Relaxed structures: P63mc MoN(11-20) on Pm-3m BaMoO3(111)

1 cell of MoN(11-20) on 2 of BaMoO3(111), with [0001] along [10-1]; the film is strained by +1.1% and −0.6% in the plane and −0.1% along its normal. The learned potential PET-MAD placed the film on the substrate, for up to three pairs of terminations. DFT then relaxed up to 6 Å on each side of the interface, with the rest of the substrate held and the rest of the film rigid, and the same atoms of each slab alone.

The interface (10 Ba, 50 Mo, 40 N and 30 O atoms), relaxed in r2SCAN+rVV10:
130
Lattice="5.6992 0 0 0 9.8713 0 0 0 38.4" pbc="T T F"
Ba 2.849 1.648 6.844
Ba 5.698 6.583 6.844
O 0.001 1.573 6.992
O 1.487 4.15 6.995
O 4.209 4.151 6.999
O 2.85 6.508 6.992
O 1.359 9.087 6.999
O 4.336 9.086 6.995
Mo 5.696 0.003 7.869
Mo 2.846 4.939 7.869
Ba 5.697 3.291 9.106
Ba 2.848 8.227 9.106
O 1.439 0.832 9.206
O 4.26 0.833 9.205
O 2.847 3.273 9.206
O 1.411 5.769 9.205
O 4.289 5.768 9.206
O 5.697 8.209 9.206
Mo 2.849 1.647 10.369
Mo 5.698 6.582 10.369
Ba 0 0 11.501
O 2.85 0 11.501
O 1.425 2.468 11.501
O 4.274 2.468 11.501
O 0 4.936 11.501
Ba 2.85 4.936 11.501
O 1.425 7.404 11.501
O 4.274 7.404 11.501
Mo 0 3.28 12.64
Mo 2.851 8.217 12.641
O 0.006 1.612 13.761
Ba 2.848 1.642 13.825
O 1.443 4.079 13.847
O 2.849 6.548 13.76
Ba 0.004 6.58 13.825
O 4.256 4.085 13.858
O 1.411 9.014 13.85
O 4.295 9.02 13.857
Mo 0.006 0.044 15.036
Mo 2.849 4.979 15.032
O 1.454 0.885 16.025
O 4.259 0.932 15.995
Ba 0.025 3.235 16.033
O 1.398 5.824 16.014
O 4.293 5.864 15.996
Ba 2.831 8.171 16.039
O 2.835 3.543 16.461
O 0.017 8.476 16.466
Mo 5.662 6.425 17.448
Mo 2.896 1.495 17.451
N 1.349 2.314 18.635
Mo 2.889 3.79 18.581
N 1.514 7.243 18.636
Mo 5.67 8.704 18.584
N 4.236 0.569 18.685
N 4.323 5.515 18.692
Mo 0.028 3.96 19.034
Mo 2.818 8.929 19.039
Mo 2.814 1.494 20.015
Mo 0.02 6.46 20.016
N 1.553 4.78 20.133
N 1.258 9.716 20.148
Mo 5.686 1.55 20.19
N 4.152 3.159 20.171
Mo 2.863 6.438 20.213
N 4.368 8.091 20.157
N 4.238 0.676 21.56
N 1.499 2.328 21.56
Mo 0.008 3.871 21.571
N 4.364 5.614 21.574
N 1.397 7.257 21.554
Mo 2.857 8.88 21.558
Mo 2.861 4.049 21.671
Mo 5.697 8.885 21.68
Mo 5.667 1.513 22.938
Mo 2.855 6.364 22.934
N 4.311 3.157 23.013
N 1.299 4.812 23.015
N 4.159 8.097 23.024
N 1.473 9.736 23.014
Mo 2.824 1.512 23.09
Mo 5.694 6.57 23.069
Mo 2.853 4.042 24.313
Mo 0.004 8.847 24.318
N 4.312 0.684 24.426
N 1.463 2.333 24.428
N 4.312 5.62 24.431
N 1.463 7.269 24.429
Mo 0.003 3.91 24.542
Mo 2.854 8.978 24.54
Mo 2.856 1.376 25.859
Mo 0.006 1.642 25.862
N 4.145 3.155 25.86
N 1.463 4.787 25.86
Mo 2.815 6.445 25.859
Mo 5.663 6.445 25.862
N 4.319 8.104 25.86
N 1.293 9.734 25.861
Mo 5.691 3.917 27.207
Mo 2.844 8.973 27.205
N 4.31 0.698 27.283
N 1.459 2.317 27.284
N 4.295 5.623 27.298
N 1.444 7.263 27.298
Mo 2.842 4.015 27.435
Mo 5.692 8.871 27.438
Mo 0.01 1.49 28.687
Mo 2.859 1.524 28.683
N 4.325 3.165 28.744
N 1.297 4.78 28.75
Mo 2.834 6.347 28.693
Mo 5.684 6.536 28.697
N 4.148 8.101 28.748
N 1.475 9.717 28.747
N 4.268 0.646 30.138
N 1.419 2.363 30.138
Mo 2.85 4.001 30.102
N 1.467 7.289 30.149
Mo -0.001 8.885 30.103
N 4.317 5.591 30.152
Mo 2.857 8.914 30.45
Mo 0.01 3.966 30.453
Mo 2.848 1.51 31.334
Mo 5.695 1.5 31.334
Mo 2.829 6.384 31.352
Mo 5.678 6.501 31.353
N 1.392 0.001 31.554
N 4.238 3.011 31.553
N 1.424 4.924 31.554
N 4.274 7.958 31.554

The strained slab of P63mc MoN(11-20) alone (40 Mo and 40 N atoms), relaxed in r2SCAN+rVV10:
80
Lattice="5.6992 0 0 0 9.8713 0 0 0 25.92" pbc="T T F"
N 4.375 5.58 6.626
N 1.524 7.427 6.627
N 4.376 0.628 6.657
N 1.527 2.507 6.655
Mo 2.952 4.257 6.747
Mo 0.1 8.753 6.748
Mo 0.1 3.9 6.771
Mo 2.947 9.106 6.77
Mo 2.882 1.497 7.858
Mo 0.033 1.638 7.864
N 4.169 3.181 7.936
Mo 2.876 6.458 7.925
Mo 0.026 6.55 7.913
N 1.32 9.826 7.937
N 1.372 4.889 7.98
N 4.223 8.118 7.98
Mo 0.025 3.907 9.333
Mo 2.874 9.099 9.331
N 4.334 0.766 9.391
N 1.489 2.369 9.39
N 4.363 5.672 9.403
N 1.508 7.334 9.403
Mo 2.88 4.099 9.452
Mo 0.03 8.907 9.455
Mo 2.812 1.545 10.842
Mo 5.663 1.591 10.836
N 4.295 3.216 10.827
N 1.29 4.845 10.806
Mo 2.861 6.372 10.807
Mo 0.01 6.635 10.814
N 4.14 8.162 10.806
N 1.445 9.792 10.828
Mo 2.861 4.101 12.119
Mo 0.011 8.905 12.124
N 4.319 0.743 12.232
N 1.47 2.392 12.234
N 4.319 5.678 12.237
N 1.47 7.328 12.235
Mo 0.01 3.969 12.348
Mo 2.861 9.037 12.346
Mo 2.863 1.435 13.666
Mo 0.013 1.701 13.668
N 4.152 3.213 13.666
N 1.47 4.846 13.667
Mo 2.822 6.503 13.665
Mo 5.67 6.504 13.668
N 4.326 8.163 13.666
N 1.3 9.792 13.668
Mo 5.698 3.975 15.013
Mo 2.851 9.031 15.011
N 4.317 0.756 15.09
N 1.466 2.376 15.09
N 4.302 5.682 15.104
N 1.451 7.322 15.105
Mo 2.849 4.074 15.241
Mo 0 8.93 15.244
Mo 0.017 1.548 16.493
Mo 2.866 1.583 16.49
Mo 2.841 6.406 16.499
Mo 5.691 6.595 16.503
N 4.332 3.224 16.55
N 1.304 4.839 16.556
N 4.155 8.16 16.554
N 1.482 9.776 16.553
N 4.275 0.705 17.944
N 1.426 2.422 17.944
Mo 2.857 4.059 17.908
Mo 0.007 8.944 17.909
N 4.324 5.65 17.958
N 1.474 7.348 17.955
Mo 0.018 4.025 18.259
Mo 2.864 8.973 18.256
Mo 0.003 1.558 19.14
Mo 2.855 1.569 19.14
Mo 2.837 6.442 19.159
Mo 5.686 6.56 19.159
N 1.399 0.06 19.36
N 4.245 3.07 19.359
N 1.431 4.983 19.361
N 4.281 8.017 19.36

The interface (10 Ba, 50 Mo, 40 N and 30 O atoms), relaxed in r2SCAN+rVV10:
130
Lattice="5.6992 0 0 0 9.8713 0 0 0 38.4" pbc="T T F"
Ba 2.849 1.648 6.857
Ba 5.698 6.583 6.857
O 0.001 1.573 7.005
O 1.487 4.15 7.008
O 4.209 4.151 7.011
O 2.85 6.508 7.005
O 1.359 9.087 7.011
O 4.336 9.086 7.008
Mo 5.696 0.003 7.882
Mo 2.846 4.939 7.882
Ba 5.697 3.291 9.119
Ba 2.848 8.227 9.119
O 1.439 0.832 9.219
O 4.26 0.833 9.217
O 2.847 3.273 9.219
O 1.411 5.769 9.217
O 4.289 5.768 9.219
O 5.697 8.209 9.219
Mo 2.849 1.647 10.382
Mo 5.698 6.582 10.382
Ba 0 0 11.513
O 2.85 0 11.513
O 1.425 2.468 11.513
O 4.274 2.468 11.513
O 0 4.936 11.513
Ba 2.85 4.936 11.513
O 1.425 7.404 11.513
O 4.274 7.404 11.513
Mo 0 3.278 12.653
Mo 2.849 8.214 12.654
Ba 2.852 1.636 13.838
O 5.696 1.606 13.772
O 2.852 6.542 13.772
Ba 5.697 6.574 13.838
O 1.442 4.079 13.87
O 4.255 4.072 13.859
O 1.408 9.015 13.871
O 4.292 9.007 13.86
Mo 5.697 0.034 15.048
Mo 2.851 4.969 15.046
O 1.438 0.923 16.01
O 4.243 0.877 16.03
Ba 5.673 3.222 16.046
O 4.304 5.815 16.025
O 1.411 5.854 16.011
Ba 2.874 8.158 16.05
O 2.865 3.538 16.476
O 5.686 8.472 16.479
Mo 2.807 1.479 17.456
Mo 0.039 6.41 17.458
N 4.359 2.316 18.637
Mo 2.802 3.773 18.602
N 4.188 7.245 18.639
Mo 0.049 8.695 18.599
N 1.468 0.566 18.709
N 1.382 5.512 18.717
Mo 5.658 3.97 19.049
Mo 2.903 8.935 19.052
Mo 2.895 1.5 20.013
Mo 5.675 6.464 20.016
N 4.152 4.775 20.129
N 4.432 9.709 20.149
Mo 0.023 1.511 20.223
N 1.534 3.154 20.172
Mo 2.829 6.423 20.229
N 1.356 8.081 20.163
N 1.499 0.676 21.577
N 4.18 2.334 21.567
Mo 0.009 3.864 21.626
Mo 2.847 4.088 21.646
N 1.317 5.62 21.589
N 4.339 7.263 21.564
Mo 2.839 8.845 21.624
Mo 0 8.937 21.662
Mo 0.02 1.549 22.886
Mo 2.864 6.399 22.893
N 1.446 3.148 23.025
N 4.338 4.807 23.02
N 1.488 8.088 23.041
N 4.288 9.73 23.019
Mo 2.861 1.462 23.131
Mo 0.016 6.507 23.123
N 1.308 0.689 24.443
N 4.325 2.321 24.443
Mo 2.826 3.98 24.445
Mo 5.678 3.979 24.442
N 1.482 5.638 24.443
N 4.156 7.268 24.444
Mo 0.019 8.781 24.442
Mo 2.868 9.048 24.445
Mo 2.866 1.445 25.765
Mo 0.017 6.512 25.761
N 1.476 3.154 25.873
N 4.325 4.803 25.875
N 1.476 8.09 25.878
N 4.325 9.739 25.876
Mo 0.018 1.577 25.987
Mo 2.865 6.38 25.989
N 1.446 0.686 27.293
N 4.162 2.327 27.298
Mo 0.012 3.851 27.321
Mo 2.862 4.105 27.324
N 1.313 5.626 27.297
N 4.293 7.27 27.294
Mo 0.014 8.871 27.362
Mo 2.863 8.956 27.365
Mo 0.004 1.563 28.644
Mo 2.856 6.39 28.648
Mo 2.851 1.409 28.728
N 1.496 3.152 28.739
N 4.346 4.796 28.741
Mo 0.002 6.544 28.726
N 1.475 8.099 28.76
N 4.325 9.721 28.762
N 1.373 0.659 30.148
N 4.243 2.353 30.129
N 1.395 5.595 30.129
N 4.221 7.288 30.148
Mo 0.01 8.867 30.248
Mo 2.86 8.954 30.243
Mo 5.693 3.94 30.26
Mo 2.844 4.009 30.26
Mo 2.892 1.449 31.333
Mo 0.043 6.497 31.332
Mo 0.041 1.589 31.354
Mo 2.887 6.361 31.356
N 4.322 0.009 31.549
N 1.462 3.024 31.549
N 1.47 7.943 31.545
N 4.315 4.929 31.552

The strained slab of P63mc MoN(11-20) alone (40 Mo and 40 N atoms), relaxed in r2SCAN+rVV10:
80
Lattice="5.6992 0 0 0 9.8713 0 0 0 25.92" pbc="T T F"
N 1.36 0.635 6.629
N 4.194 2.523 6.6
N 1.344 5.565 6.6
N 4.21 7.454 6.63
Mo 5.586 3.868 6.79
Mo 2.737 4.22 6.79
Mo 5.636 8.826 6.757
Mo 2.786 9.133 6.757
Mo 2.861 1.53 7.765
Mo 0.011 6.558 7.765
Mo 5.698 1.597 8.012
N 1.516 3.183 7.954
N 4.365 4.905 7.954
Mo 2.849 6.49 8.012
N 1.499 8.12 7.968
N 4.348 9.839 7.969
N 1.448 0.757 9.389
N 4.15 2.395 9.376
Mo 5.695 3.932 9.395
Mo 2.845 4.156 9.394
N 1.301 5.693 9.375
N 4.299 7.331 9.388
Mo 5.69 8.911 9.395
Mo 2.841 9.048 9.396
Mo 0.02 1.657 10.686
Mo 2.871 6.43 10.685
N 1.485 3.236 10.819
N 4.334 4.852 10.819
N 1.502 8.175 10.824
N 4.352 9.784 10.824
Mo 2.876 1.494 10.907
Mo 0.027 6.593 10.907
Mo 5.682 4.044 12.249
Mo 0.023 8.846 12.25
N 1.312 0.754 12.25
N 4.329 2.386 12.251
Mo 2.83 4.045 12.252
N 1.486 5.703 12.251
N 4.16 7.333 12.252
Mo 2.872 9.112 12.253
Mo 2.87 1.51 13.573
Mo 0.021 6.576 13.569
N 1.479 3.219 13.681
N 4.329 4.868 13.683
N 1.48 8.154 13.686
N 4.33 9.804 13.684
Mo 0.021 1.641 13.795
Mo 2.869 6.445 13.797
N 1.45 0.751 15.101
N 4.166 2.392 15.106
Mo 0.016 3.916 15.129
Mo 2.865 4.17 15.131
N 1.317 5.691 15.104
N 4.297 7.335 15.102
Mo 0.018 8.935 15.17
Mo 2.867 9.02 15.173
Mo 2.855 1.474 16.536
Mo 0.008 1.627 16.452
N 1.499 3.217 16.547
N 4.35 4.861 16.549
Mo 2.86 6.455 16.456
Mo 0.006 6.609 16.533
N 1.479 8.164 16.568
N 4.329 9.786 16.57
N 4.247 2.417 17.936
N 1.399 5.66 17.937
N 1.377 0.724 17.955
N 4.224 7.353 17.956
Mo 5.697 4.005 18.068
Mo 2.848 4.074 18.068
Mo 0.014 8.931 18.056
Mo 2.864 9.019 18.051
Mo 2.896 1.514 19.141
Mo 0.047 6.562 19.14
Mo 0.045 1.654 19.162
Mo 2.891 6.426 19.163
N 4.326 0.074 19.357
N 1.466 3.089 19.357
N 4.319 4.994 19.36
N 1.474 8.008 19.352

The interface (10 Ba, 50 Mo, 40 N and 30 O atoms), relaxed in r2SCAN+rVV10:
130
Lattice="5.6992 0 0 0 9.8713 0 0 0 40.32" pbc="T T F"
Ba 2.849 1.648 7.332
Ba 5.698 6.583 7.332
O 0.001 1.573 7.48
O 1.487 4.15 7.484
O 4.209 4.151 7.487
O 2.85 6.508 7.48
O 1.359 9.087 7.487
O 4.336 9.086 7.484
Mo 5.696 0.003 8.357
Mo 2.846 4.939 8.357
Ba 5.697 3.291 9.594
Ba 2.848 8.227 9.594
O 1.439 0.832 9.694
O 4.26 0.833 9.693
O 2.847 3.273 9.694
O 1.411 5.769 9.693
O 4.289 5.768 9.694
O 5.697 8.209 9.694
Mo 2.849 1.647 10.857
Mo 5.698 6.582 10.857
Ba 0 0 11.989
O 2.85 0 11.989
O 1.425 2.468 11.989
O 4.274 2.468 11.989
O 0 4.936 11.989
Ba 2.85 4.936 11.989
O 1.425 7.404 11.989
O 4.274 7.404 11.989
Mo 5.69 3.273 13.097
Mo 2.847 8.23 13.16
O 2.846 6.578 14.211
O 0.006 1.573 14.296
O 1.417 4.117 14.293
O 4.223 4.065 14.256
Ba 0.02 6.633 14.29
Ba 2.846 1.568 14.359
O 1.403 8.999 14.352
O 4.269 9.018 14.377
Mo 2.848 5.048 15.443
Mo 0.002 9.766 15.613
O 4.334 5.782 16.323
Ba 0.009 3.177 16.371
O 1.509 5.907 16.531
O 1.512 0.72 16.613
O 4.32 0.822 16.693
O 2.725 3.583 16.786
O 5.675 8.201 16.758
Ba 2.865 8.298 17.405
Mo 2.866 1.699 17.849
Mo 5.652 6.343 17.751
N 1.171 2.473 18.882
Mo 2.616 4.072 18.894
N 4.081 5.604 18.884
Mo 5.421 3.933 19.265
Mo 2.566 1.444 20.215
Mo 5.402 6.568 20.219
Mo 5.471 1.589 20.385
N 3.854 3.196 20.427
N 1.208 4.826 20.374
N 4.001 8.056 20.358
N 1.071 9.827 20.436
Mo 2.58 6.399 20.453
Mo 2.596 8.931 21.468
N 3.973 0.697 21.665
N 1.13 7.285 21.709
N 1.181 2.393 21.799
Mo 5.422 3.94 21.758
N 4.044 5.642 21.811
Mo 5.424 8.928 21.847
Mo 2.564 4.103 21.864
Mo 5.354 1.53 23.087
N 4.007 3.18 23.212
N 0.982 4.857 23.217
Mo 2.549 6.374 23.17
Mo 5.394 6.617 23.241
N 3.835 8.142 23.16
N 1.177 9.767 23.173
Mo 2.519 1.528 23.286
Mo 2.56 4.079 24.511
Mo 5.391 8.888 24.495
N 4.008 0.723 24.604
N 1.158 2.372 24.601
N 4.008 5.658 24.604
N 1.158 7.308 24.607
Mo 5.399 3.949 24.716
Mo 2.548 9.017 24.717
Mo 2.551 1.414 26.038
Mo 5.401 1.68 26.035
N 3.838 3.194 26.037
N 1.165 4.824 26.036
Mo 2.509 6.482 26.038
Mo 5.36 6.483 26.035
N 4.008 8.14 26.036
N 0.991 9.773 26.036
Mo 5.399 3.95 27.354
Mo 2.549 9.017 27.358
N 4.008 0.723 27.469
N 1.158 2.372 27.471
N 4.008 5.659 27.468
N 1.158 7.308 27.466
Mo 2.548 4.082 27.582
Mo 5.399 8.885 27.58
Mo 2.569 1.511 28.91
Mo 5.394 1.475 28.908
N 4.012 3.183 28.901
N 1.009 4.84 28.896
Mo 2.53 6.402 28.878
Mo 5.402 6.616 28.898
N 3.848 8.147 28.89
N 1.182 9.741 28.896
Mo 5.396 8.919 30.246
N 1.132 2.395 30.274
Mo 2.533 4.04 30.258
Mo 5.384 3.987 30.349
N 4.006 5.641 30.275
N 4 0.703 30.412
N 1.137 7.332 30.414
Mo 2.546 9.013 30.576
Mo 2.453 1.569 31.611
Mo 5.5 1.635 31.649
Mo 2.638 6.407 31.614
Mo 5.288 6.428 31.647
N 3.953 8.04 31.626
N 1.073 9.861 31.638
N 3.94 3.102 31.795
N 1.105 4.924 31.768
Mo 5.427 3.978 32.909
Mo 2.566 4.088 32.919
N 1.162 2.501 33.038
N 3.978 5.54 33.05

The strained slab of P63mc MoN(11-20) alone (40 Mo and 40 N atoms), relaxed in r2SCAN+rVV10:
80
Lattice="5.6992 0 0 0 9.8713 0 0 0 28" pbc="T T F"
N 1.012 2.647 7.006
N 3.854 5.706 6.969
Mo 5.362 4.076 7.087
Mo 2.464 4.405 7.091
N 3.731 3.213 8.155
N 0.902 5.083 8.274
N 0.893 0.124 8.411
Mo 2.309 1.673 8.433
Mo 5.329 1.82 8.357
Mo 2.449 6.575 8.417
Mo 5.135 6.614 8.408
N 3.756 8.203 8.437
N 0.994 7.491 9.645
Mo 2.368 9.216 9.563
N 3.863 0.873 9.652
Mo 5.239 4.113 9.651
N 0.962 2.532 9.76
Mo 2.4 4.185 9.752
N 3.845 5.776 9.76
Mo 5.213 9.064 9.796
N 1.006 0.024 11.146
Mo 2.353 1.637 11.114
N 3.833 3.32 11.139
N 0.837 4.981 11.133
Mo 5.241 6.749 11.109
Mo 5.197 1.663 11.157
Mo 2.374 6.524 11.158
N 3.678 8.271 11.154
Mo 5.237 9.037 12.438
Mo 2.389 4.243 12.487
N 3.848 0.864 12.563
N 0.998 2.513 12.561
N 3.848 5.8 12.564
N 0.999 7.449 12.566
Mo 5.24 4.091 12.675
Mo 2.388 9.158 12.677
N 0.831 0.043 13.995
Mo 2.391 1.556 13.997
Mo 5.242 1.822 13.995
N 3.679 3.335 13.996
N 1.005 4.965 13.995
Mo 2.349 6.623 13.997
Mo 5.2 6.624 13.994
N 3.848 8.282 13.995
Mo 5.239 4.091 15.313
Mo 2.389 9.158 15.318
N 3.848 0.864 15.428
N 0.999 2.514 15.431
N 3.848 5.8 15.428
N 0.998 7.449 15.426
Mo 2.388 4.223 15.542
Mo 5.24 9.027 15.54
Mo 2.37 6.543 16.837
N 3.688 8.289 16.849
N 1.022 0.011 16.855
Mo 5.234 1.616 16.867
Mo 2.409 1.653 16.869
N 3.852 3.324 16.861
N 0.849 4.981 16.856
Mo 5.242 6.758 16.857
N 0.972 2.536 18.233
Mo 2.373 4.182 18.218
N 3.846 5.783 18.235
Mo 5.236 9.061 18.205
Mo 5.224 4.128 18.308
N 3.84 0.845 18.371
N 0.977 7.473 18.374
Mo 2.386 9.155 18.535
N 0.913 0.131 19.598
Mo 2.293 1.71 19.57
Mo 5.34 1.777 19.608
Mo 2.478 6.549 19.573
Mo 5.128 6.57 19.606
N 3.793 8.182 19.586
N 0.945 5.065 19.727
N 3.78 3.243 19.754
Mo 5.267 4.12 20.868
Mo 2.407 4.23 20.878
N 1.002 2.642 20.997
N 3.818 5.682 21.009
